Relaxed point defects in Tl2Cd3Cl8 (R-3m)

Each is one defect in a periodic cell, named by the atoms that it adds and removes. Nearby atoms may have rearranged, and its site needn't be the most stable one. Unless it was free, the lattice is the bulk crystal's, which may come from another functional.

In in place of one Cd atom (Cd11Cl32InTl8, charge +1), loosely relaxed in r2SCAN+rVV10:
52
Lattice="-7.717 -4.4554 7.364 0 8.9108 7.364 -7.717 4.4554 -7.364" pbc="T T T"
Cl -7.715 4.46 -5.194
Cd -7.719 2.232 -3.683
Cd -9.609 5.54 -3.688
Cl -9.593 3.381 -2.234
Cl -5.883 3.396 -2.226
Cl -7.734 6.607 -2.244
Tl -3.864 2.208 -0.263
Tl -11.572 2.195 -0.083
Tl -7.686 8.906 -0.097
Tl -7.749 4.466 0.092
Cl -7.72 -0.002 2.17
Cl -3.856 0.155 2.242
Cl -13.431 3.3 2.236
Cl -9.714 3.3 2.237
Cl -3.863 6.543 2.204
Cl -11.574 6.68 2.172
Cl -7.698 6.773 2.241
Cl -9.549 9.97 2.227
Cl -5.849 9.985 2.233
Cl -11.575 0.073 2.255
Cl -5.632 3.361 2.277
Cl -2.097 3.368 2.277
Cd -13.495 1.126 3.679
Cd -9.654 1.125 3.68
Cd -5.823 1.073 3.676
Cd -11.574 4.457 3.682
In -3.87 4.456 3.68
Cd -13.49 7.782 3.685
Cd -9.658 7.783 3.686
Cd -5.816 7.826 3.681
Cl -9.554 -1.063 5.14
Cl -5.841 -1.085 5.129
Cl -7.697 2.142 5.123
Cl -3.859 2.361 5.146
Cl -5.639 5.539 5.085
Cl -2.087 5.531 5.08
Cl -13.436 5.608 5.129
Cl -9.709 5.607 5.126
Cl -11.575 8.846 5.108
Cl -3.858 8.753 5.116
Cl -11.574 2.23 5.186
Cl -7.714 8.908 5.181
Tl -7.751 4.443 7.268
Tl -11.572 6.715 7.446
Tl -7.683 0.002 7.457
Tl -3.86 6.692 7.618
Cl -7.732 2.309 9.605
Cl -9.589 5.519 9.599
Cl -5.89 5.51 9.587
Cd -9.616 3.359 11.047
Cd -7.722 6.681 11.046
Cl -7.72 4.446 12.546
